Relaxed point defects in Tm2C3N6 (R-3c)

Each is one defect in a periodic cell, named by the atoms that it adds and removes. Nearby atoms may have rearranged, and its site needn't be the most stable one. Unless it was free, the lattice is the bulk crystal's, which may come from another functional.

One interstitial N atom (C18N37Tm12, charge +2, atomic moments summing to 0.7 μB), loosely relaxed in r2SCAN+rVV10:
67
Lattice="-3.1339 -1.8094 -9.8445 -9.4018 -5.4281 0 -9.4018 5.4281 0" pbc="T T T"
Tm -12.503 -3.61 -9.762
Tm -15.651 1.755 -9.797
Tm -18.518 -3.704 -9.72
N -11.318 2.192 -8.85
N -8.134 -4.021 -8.563
N -18.046 -1.792 -8.57
N -11.848 -1.708 -8.62
N -14.264 0.378 -8.586
N -11.187 -4.994 -8.519
N -14.357 -4.053 -8.494
N -5.634 -1.868 -8.535
N -8.03 0.269 -8.536
C -11.823 2.101 -7.669
C -11.27 -5.374 -7.362
C -8.466 -3.798 -7.401
C -17.776 -1.574 -7.39
C -5.357 -1.648 -7.361
C -11.543 -1.513 -7.449
C -8.085 -0.06 -7.352
C -14.368 -0.008 -7.425
C -14.719 -3.819 -7.348
N -12.117 1.882 -6.537
N -11.253 -1.278 -6.281
N -14.425 -0.379 -6.258
N -11.308 -5.769 -6.202
N -15.107 -3.624 -6.197
N -8.823 -3.621 -6.245
N -5.085 -1.394 -6.194
N -17.534 -1.328 -6.212
N -8.114 -0.379 -6.18
Tm -15.668 -1.825 -4.995
Tm -9.431 -1.799 -4.992
Tm -3.206 -1.734 -4.974
Tm -9.478 -5.394 -4.892
Tm -12.584 0.015 -4.899
Tm -6.302 0.013 -4.795
N -13.132 1.861 -3.688
N -10.681 3.954 -3.705
N -10.025 -3.594 -3.642
N -13.846 -1.367 -3.625
N -7.6 -1.413 -3.595
N -10.73 -0.395 -3.644
N -4.391 -0.364 -3.612
N -6.837 1.877 -3.549
N -17.088 -0.456 -3.3
C -10.705 3.519 -2.561
C -10.317 -3.426 -2.463
C -7.552 -1.855 -2.455
C -13.749 -1.764 -2.469
C -10.37 -0.208 -2.493
C -4.035 -0.192 -2.451
C -13.484 1.97 -2.515
C -7.113 2.02 -2.366
C -17.135 -0.354 -2.117
N -10.761 3.087 -1.417
N -10.585 -3.224 -1.287
N -7.553 -2.297 -1.311
N -13.703 -2.154 -1.306
N -9.977 -0.059 -1.34
N -3.66 -0.058 -1.296
N -13.819 2.108 -1.344
N -7.386 2.211 -1.18
N -16.993 -0.24 -0.835
Tm -9.403 1.744 -0.22
Tm -12.413 -3.69 -0.062
Tm -6.232 -3.578 -0.013
N -8.715 4.847 -0.001

One interstitial N atom (C18N37Tm12, charge -2, atomic moments summing to 0.7 μB), loosely relaxed in r2SCAN+rVV10:
67
Lattice="-3.1339 -1.8094 -9.8445 -9.4018 -5.4281 0 -9.4018 5.4281 0" pbc="T T T"
Tm -12.527 -3.66 -9.773
Tm -18.725 -3.591 -9.722
Tm -18.756 -0.052 -9.747
Tm -15.832 1.571 -9.566
N -8.591 -3.317 -8.744
N -14.421 -4.098 -8.556
N -8.07 0.28 -8.557
N -11.304 -5.102 -8.517
N -18.231 -1.926 -8.477
N -5.692 -1.9 -8.487
N -11.976 -1.811 -8.528
N -16.795 -0.269 -8.467
N -11.192 1.35 -8.502
N -14.103 0.578 -8.423
C -17.459 -1.137 -7.692
C -8.775 -3.432 -7.545
C -14.731 -3.867 -7.391
C -11.608 -1.618 -7.375
C -8.094 -0.056 -7.384
C -11.319 -5.459 -7.347
C -5.329 -1.687 -7.338
C -14.23 0.084 -7.315
C -11.511 1.58 -7.343
N -8.978 -3.576 -6.329
N -17.428 -1.167 -6.34
N -11.297 -5.812 -6.176
N -15.052 -3.672 -6.227
N -11.267 -1.387 -6.221
N -4.986 -1.438 -6.184
N -14.303 -0.4 -6.193
N -8.079 -0.4 -6.205
N -11.864 1.765 -6.183
Tm -15.752 -1.773 -5.094
Tm -9.382 -1.818 -4.988
Tm -18.726 -0.031 -4.983
Tm -12.499 3.583 -4.941
Tm -12.52 -0.021 -4.808
Tm -6.251 -0.009 -4.819
N -6.902 1.84 -3.667
N -9.941 -3.611 -3.633
N -13.824 -1.469 -3.618
N -7.524 -1.461 -3.615
N -16.914 -0.403 -3.605
N -10.635 -0.428 -3.592
N -4.383 -0.438 -3.59
N -13.155 1.8 -3.637
N -10.644 3.983 -3.583
C -10.293 -3.468 -2.472
C -13.789 -1.883 -2.466
C -7.54 -1.868 -2.451
C -13.563 2.031 -2.497
C -7.227 2.039 -2.501
C -4.045 -0.284 -2.415
C -16.597 -0.189 -2.44
C -10.311 -0.212 -2.432
C -10.712 3.557 -2.431
N -13.939 2.294 -1.374
N -10.635 -3.285 -1.304
N -13.79 -2.296 -1.309
N -7.599 -2.27 -1.301
N -3.685 -0.168 -1.256
N -16.255 -0.006 -1.278
N -9.967 -0.032 -1.27
N -7.532 2.267 -1.337
N -10.821 3.128 -1.284
Tm -3.116 1.675 -0.077
Tm -9.355 1.839 -0.076

One interstitial Tm atom (C18N36Tm13, charge +2, atomic moments summing to 0.7 μB), loosely relaxed in r2SCAN+rVV10:
67
Lattice="-3.1339 -1.8094 -9.8445 -9.4018 -5.4281 0 -9.4018 5.4281 0" pbc="T T T"
Tm -12.532 -3.64 -9.742
Tm -6.256 -3.546 -9.736
Tm -9.483 1.851 -9.736
N -14.659 -3.645 -8.707
N -17.808 -1.743 -8.698
N -14.573 0.031 -8.692
N -11.945 -1.783 -8.558
N -5.6 -1.722 -8.566
N -8.137 0.416 -8.573
N -11.253 -5.09 -8.538
N -8.147 -3.981 -8.55
N -11.361 1.463 -8.543
C -14.914 -3.58 -7.486
C -17.638 -1.557 -7.474
C -14.506 -0.212 -7.471
C -11.26 -5.468 -7.368
C -8.487 -3.779 -7.386
C -11.6 -1.587 -7.397
C -5.276 -1.541 -7.394
C -8.156 0.014 -7.413
C -11.681 1.658 -7.374
N -15.156 -3.58 -6.296
N -17.517 -1.349 -6.284
N -14.387 -0.411 -6.277
N -8.13 -0.381 -6.254
N -11.226 -5.846 -6.207
N -8.842 -3.62 -6.226
N -11.286 -1.352 -6.235
N -4.972 -1.33 -6.23
N -12.02 1.817 -6.21
Tm -9.431 -1.782 -4.995
Tm -15.696 -1.778 -4.931
Tm -3.137 -1.784 -4.944
Tm -12.528 0.02 -4.901
Tm -6.294 0.02 -4.884
Tm -9.406 -5.398 -4.828
N -9.989 -3.568 -3.6
N -13.842 -1.351 -3.561
N -7.602 -1.346 -3.624
N -16.944 -0.406 -3.596
N -10.714 -0.407 -3.556
N -4.456 -0.424 -3.602
N -6.815 1.854 -3.621
N -10.702 4.05 -3.575
N -13.084 1.818 -3.544
C -7.573 -1.72 -2.462
C -7.154 2.014 -2.456
C -10.346 -3.406 -2.44
C -13.722 -1.542 -2.364
C -16.629 -0.169 -2.434
C -10.596 -0.2 -2.365
C -4.154 -0.213 -2.438
C -13.321 1.816 -2.352
C -10.677 3.656 -2.416
N -10.686 -3.2 -1.278
N -7.583 -2.096 -1.291
N -16.284 0.028 -1.273
N -3.832 -0.033 -1.265
N -7.475 2.209 -1.287
N -10.698 3.254 -1.255
N -13.673 -1.808 -1.145
N -10.407 -0.018 -1.142
N -13.586 1.91 -1.133
Tm -6.304 -3.536 -0.09
Tm -9.351 1.812 -0.101
Tm -3.174 1.79 -0.097
Tm -12.549 0.025 -0.04

One interstitial C atom (C19N36Tm12, charge +4), loosely relaxed in r2SCAN+rVV10:
67
Lattice="-3.1339 -1.8094 -9.8445 -9.4018 -5.4281 0 -9.4018 5.4281 0" pbc="T T T"
Tm -12.494 -3.76 -9.753
Tm -9.213 1.677 -9.709
Tm -6.295 -3.611 -9.65
N -11.572 2.262 -8.982
N -14.268 0.317 -8.693
N -8.192 -3.985 -8.577
N -18.13 -1.836 -8.605
N -11.795 -1.85 -8.607
N -11.17 -5.175 -8.517
N -14.364 -4.108 -8.511
N -5.645 -1.8 -8.482
N -8.099 0.262 -8.531
C -12.066 2.102 -7.803
C -14.353 -0.067 -7.522
C -14.709 -3.876 -7.36
C -8.52 -3.753 -7.416
C -17.822 -1.607 -7.435
C -11.513 -1.573 -7.438
C -11.231 -5.522 -7.35
C -5.367 -1.618 -7.302
C -8.116 -0.051 -7.339
N -12.258 1.911 -6.649
N -14.384 -0.417 -6.353
N -8.863 -3.573 -6.261
N -17.54 -1.338 -6.269
N -11.249 -1.256 -6.291
N -11.246 -5.878 -6.169
N -15.076 -3.681 -6.204
N -8.107 -0.358 -6.164
N -5.092 -1.416 -6.127
Tm -15.638 -1.857 -5.084
Tm -9.419 -5.321 -4.996
Tm -9.436 -1.763 -4.958
Tm -3.257 -1.722 -4.952
Tm -12.611 0.001 -4.91
Tm -6.308 0.03 -4.753
N -9.98 -3.619 -3.647
N -7.628 -1.387 -3.555
N -13.901 -1.332 -3.638
N -10.788 -0.454 -3.626
N -4.362 -0.35 -3.577
N -12.963 1.876 -3.646
N -6.88 1.928 -3.561
N -16.949 -0.36 -3.487
N -10.658 4.147 -3.302
C -10.307 -3.482 -2.473
C -13.836 -1.737 -2.484
C -10.446 -0.307 -2.468
C -13.319 2 -2.473
C -7.566 -1.894 -2.445
C -3.994 -0.21 -2.417
C -7.183 2.028 -2.383
C -17.161 -0.32 -2.328
C -10.286 4.149 -2.183
N -10.601 -3.335 -1.293
N -7.555 -2.403 -1.326
N -13.823 -2.138 -1.32
N -10.07 -0.184 -1.303
N -3.585 -0.106 -1.268
N -13.653 2.153 -1.301
N -7.492 2.18 -1.194
N -17.243 -0.283 -1.032
N -9.987 4.001 -0.919
C -8.835 4.469 -0.374
Tm -9.389 1.488 -0.157
Tm -12.484 -3.654 -0.069
Tm -15.578 1.821 -0.05

One interstitial C atom (C19N36Tm12, charge +3, atomic moments summing to 0.6 μB), loosely relaxed in r2SCAN+rVV10:
67
Lattice="-3.1339 -1.8094 -9.8445 -9.4018 -5.4281 0 -9.4018 5.4281 0" pbc="T T T"
Tm -12.513 -3.701 -9.76
Tm -6.298 -3.606 -9.68
Tm -9.281 1.681 -9.722
N -11.609 2.001 -8.991
N -14.312 0.329 -8.673
N -8.181 -4.01 -8.571
N -18.198 -1.841 -8.576
N -11.825 -1.808 -8.605
N -11.188 -5.094 -8.505
N -14.384 -4.071 -8.525
N -5.675 -1.793 -8.496
N -8.121 0.286 -8.54
C -11.969 2.046 -7.759
C -14.38 -0.044 -7.499
C -14.722 -3.846 -7.369
C -8.491 -3.787 -7.401
C -17.857 -1.62 -7.413
C -11.525 -1.568 -7.436
C -8.12 -0.053 -7.357
C -11.23 -5.456 -7.339
C -5.349 -1.612 -7.327
N -12.153 1.919 -6.588
N -17.546 -1.36 -6.254
N -11.242 -1.286 -6.282
N -14.399 -0.394 -6.327
N -11.226 -5.826 -6.165
N -15.081 -3.659 -6.211
N -8.815 -3.61 -6.24
N -5.035 -1.404 -6.162
N -8.092 -0.388 -6.188
Tm -15.641 -1.843 -5.05
Tm -9.417 -1.776 -4.973
Tm -3.191 -1.723 -4.956
Tm -9.408 -5.355 -4.93
Tm -12.59 0.018 -4.929
Tm -6.284 0.017 -4.794
N -9.988 -3.604 -3.64
N -7.609 -1.388 -3.569
N -13.853 -1.345 -3.646
N -10.747 -0.419 -3.65
N -4.362 -0.364 -3.59
N -12.993 1.871 -3.644
N -6.849 1.893 -3.588
N -16.956 -0.414 -3.453
N -10.667 4.109 -3.365
C -10.327 -3.445 -2.472
C -13.822 -1.735 -2.485
C -10.417 -0.25 -2.488
C -13.358 1.998 -2.475
C -7.562 -1.868 -2.445
C -4.007 -0.201 -2.429
C -7.145 1.973 -2.405
C -17.123 -0.382 -2.272
C -10.285 4.051 -2.235
N -10.638 -3.263 -1.302
N -7.565 -2.349 -1.315
N -13.842 -2.123 -1.317
N -10.058 -0.105 -1.321
N -3.621 -0.074 -1.274
N -13.701 2.156 -1.306
N -7.439 2.098 -1.215
N -17.22 -0.304 -0.995
N -9.984 3.883 -0.999
C -8.924 4.539 -0.302
Tm -12.508 -3.626 -0.064
Tm -9.372 1.591 -0.135
Tm -15.63 1.813 -0.036

N in place of one Tm atom (C18N37Tm11, charge +2, atomic moments summing to 1.5 μB), loosely relaxed in r2SCAN+rVV10:
66
Lattice="-3.1339 -1.8094 -9.8445 -9.4018 -5.4281 0 -9.4018 5.4281 0" pbc="T T T"
Tm -12.536 -3.617 -9.774
Tm -9.374 1.808 -9.776
N -8.065 0.338 -8.581
N -11.279 1.394 -8.578
N -15.676 1.788 -8.634
N -11.001 -4.794 -8.524
N -14.354 -4.317 -8.51
N -5.998 -2.287 -8.519
N -18.201 -1.76 -8.541
N -12.269 -1.705 -8.485
N -7.58 -4.063 -8.448
N -14.643 0.89 -8.441
C -11.104 -5.235 -7.385
C -14.692 -3.998 -7.374
C -5.419 -1.946 -7.415
C -17.843 -1.581 -7.383
C -8.121 -0.047 -7.422
C -11.614 1.592 -7.42
C -8.131 -3.712 -7.336
C -11.831 -1.572 -7.348
C -14.662 0.245 -7.324
N -4.973 -1.491 -6.417
N -8.729 -3.539 -6.327
N -8.129 -0.447 -6.261
N -14.504 -0.347 -6.31
N -11.987 1.757 -6.263
N -11.154 -5.669 -6.241
N -15.044 -3.733 -6.228
N -17.5 -1.353 -6.227
N -11.427 -1.397 -6.201
Tm -12.354 3.645 -5.077
Tm -15.704 -1.93 -4.957
Tm -9.515 -1.709 -4.977
Tm -6.341 -0.065 -4.855
Tm -18.752 0.005 -4.781
Tm -12.56 0.065 -4.803
N -9.979 -3.544 -3.673
N -7.633 -1.457 -3.659
N -4.443 -0.639 -3.738
N -13.146 1.978 -3.69
N -10.656 4.051 -3.695
N -13.851 -1.414 -3.647
N -16.861 -0.44 -3.609
N -10.699 -0.301 -3.632
N -6.86 1.732 -3.616
C -4.171 -0.3 -2.576
C -10.322 -3.404 -2.502
C -13.796 -1.822 -2.49
C -7.564 -1.832 -2.49
C -10.352 -0.135 -2.463
C -13.439 2.011 -2.482
C -10.597 3.677 -2.504
C -16.564 -0.2 -2.444
C -7.199 1.93 -2.449
N -3.905 0.045 -1.452
N -10.562 3.324 -1.357
N -10.645 -3.228 -1.332
N -13.789 -2.227 -1.332
N -7.538 -2.198 -1.323
N -16.246 -0.004 -1.277
N -9.989 -0.007 -1.306
N -13.716 2.06 -1.311
N -7.509 2.169 -1.293
Tm -3.149 1.714 -0.171
Tm -15.574 1.815 -0.142
Tm -9.449 1.9 -0.145

N in place of one Tm atom (C18N37Tm11, charge +4), loosely relaxed in r2SCAN+rVV10:
66
Lattice="-3.1339 -1.8094 -9.8445 -9.4018 -5.4281 0 -9.4018 5.4281 0" pbc="T T T"
Tm -12.532 -3.606 -9.781
Tm -9.392 1.781 -9.746
N -8.047 0.337 -8.579
N -11.308 1.384 -8.558
N -11.041 -4.831 -8.529
N -14.357 -4.289 -8.529
N -18.232 -1.773 -8.541
N -12.252 -1.68 -8.504
N -7.482 -4.143 -8.367
N -6.06 -2.301 -8.422
N -14.585 0.969 -8.366
N -15.648 1.795 -8.435
C -11.116 -5.28 -7.392
C -14.696 -3.99 -7.387
C -8.208 -3.648 -7.4
C -5.299 -1.897 -7.438
C -17.856 -1.56 -7.397
C -11.816 -1.539 -7.367
C -8.062 -0.067 -7.425
C -14.658 0.138 -7.361
C -11.675 1.581 -7.412
N -8.877 -3.438 -6.454
N -4.799 -1.406 -6.492
N -14.528 -0.513 -6.389
N -11.127 -5.726 -6.251
N -17.494 -1.289 -6.254
N -8.029 -0.494 -6.274
N -12.089 1.742 -6.265
N -15.044 -3.753 -6.234
N -11.421 -1.351 -6.221
Tm -12.312 3.635 -5.051
Tm -15.763 -1.988 -4.954
Tm -9.504 -1.643 -4.981
Tm -9.337 -5.341 -4.832
Tm -6.276 -0.084 -4.839
Tm -12.601 0.032 -4.793
N -9.961 -3.493 -3.699
N -13.923 -1.407 -3.671
N -7.626 -1.447 -3.663
N -4.406 -0.707 -3.701
N -16.909 -0.472 -3.618
N -10.729 -0.269 -3.64
N -6.867 1.682 -3.602
N -13.016 1.959 -3.608
N -10.604 4.132 -3.645
C -4.091 -0.33 -2.56
C -10.316 -3.347 -2.531
C -13.859 -1.812 -2.515
C -7.561 -1.824 -2.497
C -10.377 -0.109 -2.472
C -10.599 3.76 -2.46
C -16.635 -0.246 -2.446
C -7.209 1.893 -2.44
C -13.376 1.961 -2.419
N -3.773 0.036 -1.456
N -10.651 -3.163 -1.369
N -13.845 -2.218 -1.358
N -7.543 -2.196 -1.331
N -16.335 -0.065 -1.273
N -10.008 0.016 -1.318
N -13.732 1.969 -1.267
N -7.525 2.156 -1.29
N -10.62 3.382 -1.315
Tm -12.564 -3.638 -0.213
Tm -15.652 1.743 -0.181
Tm -9.441 1.907 -0.166

N in place of one Tm atom (C18N37Tm11, charge -2), loosely relaxed in r2SCAN+rVV10:
66
Lattice="-3.1339 -1.8094 -9.8445 -9.4018 -5.4281 0 -9.4018 5.4281 0" pbc="T T T"
Tm -12.512 -3.62 -9.773
Tm -9.461 1.763 -9.751
N -6.752 -2.038 -9.636
N -5.499 -1.795 -8.865
N -11.429 -5.258 -8.662
N -11.785 -1.858 -8.577
N -11.312 1.35 -8.561
N -8.527 -4.131 -8.473
N -14.389 -3.937 -8.489
N -18.271 -1.846 -8.52
N -14.296 0.11 -8.528
N -8.054 0.544 -8.413
C -5.372 -1.644 -7.629
C -11.378 -5.498 -7.467
C -17.904 -1.652 -7.37
C -11.484 -1.621 -7.418
C -14.382 -0.148 -7.357
C -11.614 1.598 -7.405
C -14.669 -3.783 -7.308
C -8.623 -3.829 -7.318
C -8.082 0.157 -7.255
N -5.082 -1.422 -6.455
N -11.3 -5.749 -6.267
N -11.199 -1.344 -6.256
N -17.565 -1.438 -6.212
N -11.922 1.805 -6.241
N -14.974 -3.655 -6.127
N -8.744 -3.551 -6.105
N -14.435 -0.418 -6.137
N -8.07 -0.234 -6.092
Tm -9.361 -1.767 -4.971
Tm -12.531 3.604 -5.015
Tm -9.43 -5.378 -4.902
Tm -15.702 -1.808 -4.945
Tm -12.56 -0.002 -4.902
Tm -6.166 -0.02 -4.787
N -13.12 1.84 -3.773
N -10.744 4.044 -3.789
N -10.007 -3.565 -3.611
N -13.83 -1.4 -3.601
N -7.475 -1.445 -3.618
N -17.012 -0.454 -3.597
N -10.695 -0.408 -3.617
N -6.784 1.778 -3.572
N -4.334 -0.484 -3.37
C -10.466 3.592 -2.661
C -13.587 1.832 -2.618
C -10.368 -3.35 -2.462
C -7.506 -1.837 -2.456
C -10.365 -0.209 -2.455
C -13.836 -1.766 -2.438
C -16.76 -0.29 -2.407
C -7.087 1.853 -2.379
C -3.866 -0.338 -2.24
N -10.198 3.175 -1.573
N -14.034 1.831 -1.506
N -10.706 -3.085 -1.317
N -7.583 -2.227 -1.303
N -13.88 -2.143 -1.272
N -10.008 -0.058 -1.295
N -16.487 -0.15 -1.224
N -3.249 -0.076 -1.194
N -7.363 1.954 -1.195
Tm -15.679 1.744 -0.086
Tm -9.463 1.794 -0.09
Tm -12.541 -3.457 -0.033

N in place of one Tm atom (C18N37Tm11, charge -4), loosely relaxed in r2SCAN+rVV10:
66
Lattice="-3.1339 -1.8094 -9.8445 -9.4018 -5.4281 0 -9.4018 5.4281 0" pbc="T T T"
N -5.849 -2.234 -9.796
Tm -12.506 -3.662 -9.747
Tm -9.343 1.767 -9.75
N -11.373 -5.245 -8.647
N -5.536 -2.021 -8.571
N -11.702 -1.907 -8.563
N -8.441 -4.066 -8.474
N -14.369 -3.966 -8.502
N -18.241 -1.84 -8.462
N -14.164 0.002 -8.481
N -8.101 0.301 -8.534
N -11.223 1.35 -8.546
C -11.314 -5.529 -7.459
C -14.744 -3.771 -7.359
C -11.502 -1.696 -7.378
C -5.53 -1.602 -7.427
C -8.203 -0.032 -7.363
C -11.562 1.554 -7.385
C -8.595 -3.819 -7.31
C -17.878 -1.652 -7.309
C -14.324 -0.209 -7.309
N -11.217 -5.82 -6.277
N -15.15 -3.604 -6.21
N -11.312 -1.456 -6.188
N -17.544 -1.44 -6.15
N -5.023 -1.423 -6.235
N -8.27 -0.345 -6.181
N -11.902 1.725 -6.227
N -8.783 -3.598 -6.095
N -14.451 -0.431 -6.086
Tm -3.217 -1.806 -5.037
Tm -6.258 -0.094 -4.978
Tm -9.435 -5.427 -4.855
Tm -15.682 -1.834 -4.861
Tm -9.431 -1.83 -4.944
Tm -12.593 -0.016 -4.843
N -4.444 -0.443 -3.757
N -13.079 1.829 -3.73
N -10.771 4.07 -3.735
N -10.043 -3.613 -3.597
N -7.57 -1.454 -3.615
N -10.713 -0.436 -3.569
N -6.881 1.747 -3.598
N -13.861 -1.363 -3.482
N -17.017 -0.454 -3.535
C -4.24 0.313 -2.788
C -10.463 3.516 -2.669
C -13.566 1.836 -2.589
C -7.534 -1.846 -2.457
C -10.342 -3.431 -2.422
C -10.336 -0.24 -2.422
C -7.081 1.865 -2.395
C -13.743 -1.53 -2.262
C -16.763 -0.276 -2.347
N -4.09 1.086 -1.892
N -10.149 2.978 -1.645
N -14.035 1.826 -1.487
N -10.607 -3.204 -1.256
N -7.551 -2.241 -1.297
N -9.927 -0.093 -1.279
N -16.493 -0.122 -1.167
N -7.275 2.004 -1.193
N -13.645 -1.692 -1.059
Tm -9.35 1.783 -0.071
Tm -3.093 1.675 -0.044
Tm -15.631 1.767 -0.048

N in place of one Tm atom (C18N37Tm11, charge +3, atomic moments summing to 2.2 μB), loosely relaxed in r2SCAN+rVV10:
66
Lattice="-3.1339 -1.8094 -9.8445 -9.4018 -5.4281 0 -9.4018 5.4281 0" pbc="T T T"
Tm -12.542 -3.641 -9.784
Tm -9.374 1.812 -9.781
N -18.203 -1.757 -8.551
N -8.074 0.35 -8.579
N -11.27 1.374 -8.566
N -15.673 1.784 -8.637
N -10.989 -4.806 -8.522
N -14.361 -4.321 -8.511
N -5.983 -2.29 -8.534
N -12.224 -1.751 -8.466
N -7.574 -4.061 -8.442
N -14.642 0.882 -8.449
C -11.093 -5.249 -7.387
C -14.694 -4.001 -7.374
C -5.42 -1.944 -7.426
C -17.847 -1.576 -7.394
C -8.124 -0.032 -7.418
C -11.608 1.571 -7.411
C -8.127 -3.7 -7.335
C -11.812 -1.594 -7.321
C -14.663 0.236 -7.33
N -4.984 -1.488 -6.423
N -8.731 -3.518 -6.332
N -14.504 -0.352 -6.314
N -8.126 -0.429 -6.255
N -11.992 1.738 -6.257
N -11.144 -5.686 -6.241
N -15.041 -3.737 -6.225
N -11.435 -1.397 -6.172
N -17.506 -1.342 -6.236
Tm -12.387 3.632 -5.158
Tm -15.715 -1.935 -4.966
Tm -9.505 -1.692 -4.959
Tm -6.353 -0.056 -4.862
Tm -9.305 -5.355 -4.828
Tm -12.568 0.052 -4.777
N -4.396 -0.611 -3.754
N -9.986 -3.541 -3.672
N -7.613 -1.461 -3.654
N -13.132 2.013 -3.695
N -10.676 4.091 -3.685
N -13.879 -1.406 -3.643
N -16.899 -0.458 -3.607
N -10.705 -0.293 -3.608
N -6.878 1.737 -3.608
C -4.163 -0.297 -2.578
C -10.333 -3.412 -2.5
C -13.819 -1.827 -2.491
C -7.558 -1.845 -2.488
C -16.566 -0.201 -2.455
C -13.414 2.07 -2.488
C -10.6 3.682 -2.52
C -10.361 -0.14 -2.438
C -7.233 1.938 -2.448
N -3.925 0.023 -1.439
N -10.531 3.275 -1.387
N -10.661 -3.251 -1.331
N -13.809 -2.246 -1.339
N -7.545 -2.222 -1.324
N -16.21 0.006 -1.302
N -9.999 -0.02 -1.279
N -13.671 2.15 -1.311
N -7.562 2.188 -1.296
Tm -3.168 1.726 -0.154
Tm -15.555 1.819 -0.15
Tm -9.429 1.831 -0.078

N in place of one Tm atom (C18N37Tm11, charge -1, atomic moments summing to 0.7 μB), loosely relaxed in r2SCAN+rVV10:
66
Lattice="-3.1339 -1.8094 -9.8445 -9.4018 -5.4281 0 -9.4018 5.4281 0" pbc="T T T"
Tm -12.465 -3.61 -9.778
Tm -9.478 1.801 -9.757
N -6.255 -2.655 -9.74
N -5.824 -1.707 -8.801
N -11.371 -5.237 -8.662
N -8.545 -3.918 -8.559
N -11.802 -1.834 -8.59
N -11.31 1.365 -8.565
N -14.35 -3.931 -8.486
N -18.23 -1.819 -8.538
N -14.277 0.233 -8.495
N -8.069 0.507 -8.462
C -5.464 -1.789 -7.586
C -11.354 -5.489 -7.469
C -8.659 -3.728 -7.378
C -17.881 -1.642 -7.38
C -11.503 -1.603 -7.43
C -11.593 1.607 -7.404
C -14.634 -3.809 -7.3
C -14.376 -0.098 -7.343
C -8.085 0.125 -7.3
N -5.102 -1.554 -6.458
N -11.31 -5.753 -6.269
N -11.22 -1.329 -6.267
N -17.558 -1.446 -6.214
N -11.889 1.81 -6.235
N -14.938 -3.722 -6.117
N -8.795 -3.555 -6.148
N -14.439 -0.435 -6.141
N -8.064 -0.262 -6.136
Tm -15.691 -1.816 -4.972
Tm -9.399 -1.771 -5.002
Tm -12.478 3.578 -5.014
Tm -9.419 -5.378 -4.918
Tm -12.572 0.011 -4.91
Tm -6.23 -0.038 -4.777
N -13.149 1.858 -3.777
N -10.747 4.084 -3.768
N -9.994 -3.56 -3.616
N -7.518 -1.464 -3.646
N -13.837 -1.398 -3.616
N -16.997 -0.462 -3.613
N -10.714 -0.419 -3.62
N -6.769 1.753 -3.575
N -4.382 -0.556 -3.237
C -13.544 1.847 -2.594
C -10.468 3.66 -2.629
C -10.346 -3.368 -2.464
C -7.515 -1.851 -2.481
C -13.841 -1.747 -2.452
C -10.383 -0.214 -2.46
C -16.73 -0.266 -2.43
C -7.093 1.857 -2.386
C -3.974 -0.422 -2.111
N -13.915 1.861 -1.455
N -10.204 3.273 -1.528
N -10.681 -3.133 -1.307
N -7.552 -2.231 -1.326
N -13.886 -2.114 -1.281
N -16.442 -0.098 -1.255
N -10.024 -0.056 -1.299
N -7.383 1.986 -1.212
N -3.536 -0.03 -0.978
Tm -15.61 1.791 -0.087
Tm -9.485 1.812 -0.092
Tm -12.521 -3.32 -0.046

N in place of one Tm atom (C18N37Tm11, charge -3, atomic moments summing to 0.7 μB), loosely relaxed in r2SCAN+rVV10:
66
Lattice="-3.1339 -1.8094 -9.8445 -9.4018 -5.4281 0 -9.4018 5.4281 0" pbc="T T T"
Tm -12.565 -3.657 -9.77
N -4.657 -1.932 -9.825
Tm -9.326 1.731 -9.735
N -11.387 -5.226 -8.655
N -11.8 -1.901 -8.572
N -4.782 -1.918 -8.589
N -14.423 -3.989 -8.51
N -8.447 -4.022 -8.508
N -18.209 -1.843 -8.499
N -14.213 0.131 -8.488
N -8.04 0.307 -8.496
N -11.219 1.348 -8.532
C -11.368 -5.499 -7.463
C -5.265 -1.414 -7.519
C -14.777 -3.77 -7.36
C -11.558 -1.662 -7.4
C -11.606 1.591 -7.395
C -8.635 -3.796 -7.342
C -17.89 -1.644 -7.335
C -14.362 -0.12 -7.322
C -8.158 -0.01 -7.322
N -11.319 -5.779 -6.273
N -5.152 -1.312 -6.265
N -12.002 1.795 -6.257
N -15.154 -3.594 -6.205
N -17.597 -1.423 -6.167
N -11.327 -1.387 -6.226
N -8.847 -3.588 -6.13
N -14.477 -0.381 -6.105
N -8.244 -0.317 -6.142
Tm -9.471 -1.803 -4.976
Tm -3.25 -1.772 -5.002
Tm -9.487 -5.402 -4.869
Tm -15.714 -1.785 -4.906
Tm -12.611 0.008 -4.856
Tm -6.324 0.006 -4.85
N -4.514 -0.478 -3.654
N -13.153 1.849 -3.746
N -10.835 4.095 -3.747
N -10.097 -3.581 -3.631
N -7.623 -1.429 -3.605
N -17.045 -0.418 -3.559
N -10.726 -0.389 -3.593
N -6.854 1.831 -3.565
N -13.847 -1.412 -3.531
C -10.53 3.469 -2.714
C -13.586 1.866 -2.58
C -10.451 -3.346 -2.481
C -7.591 -1.861 -2.459
C -4.339 -0.099 -2.479
C -13.75 -1.766 -2.355
C -16.729 -0.276 -2.38
C -10.351 -0.21 -2.441
C -7.094 1.903 -2.363
N -10.232 2.863 -1.728
N -13.999 1.88 -1.455
N -10.782 -3.06 -1.345
N -7.615 -2.293 -1.316
N -9.944 -0.086 -1.295
N -4.194 0.281 -1.349
N -13.69 -2.115 -1.185
N -16.388 -0.16 -1.212
N -7.318 2 -1.167
Tm -15.646 1.769 -0.055
Tm -9.392 1.786 -0.075
Tm -3.083 1.604 -0.011
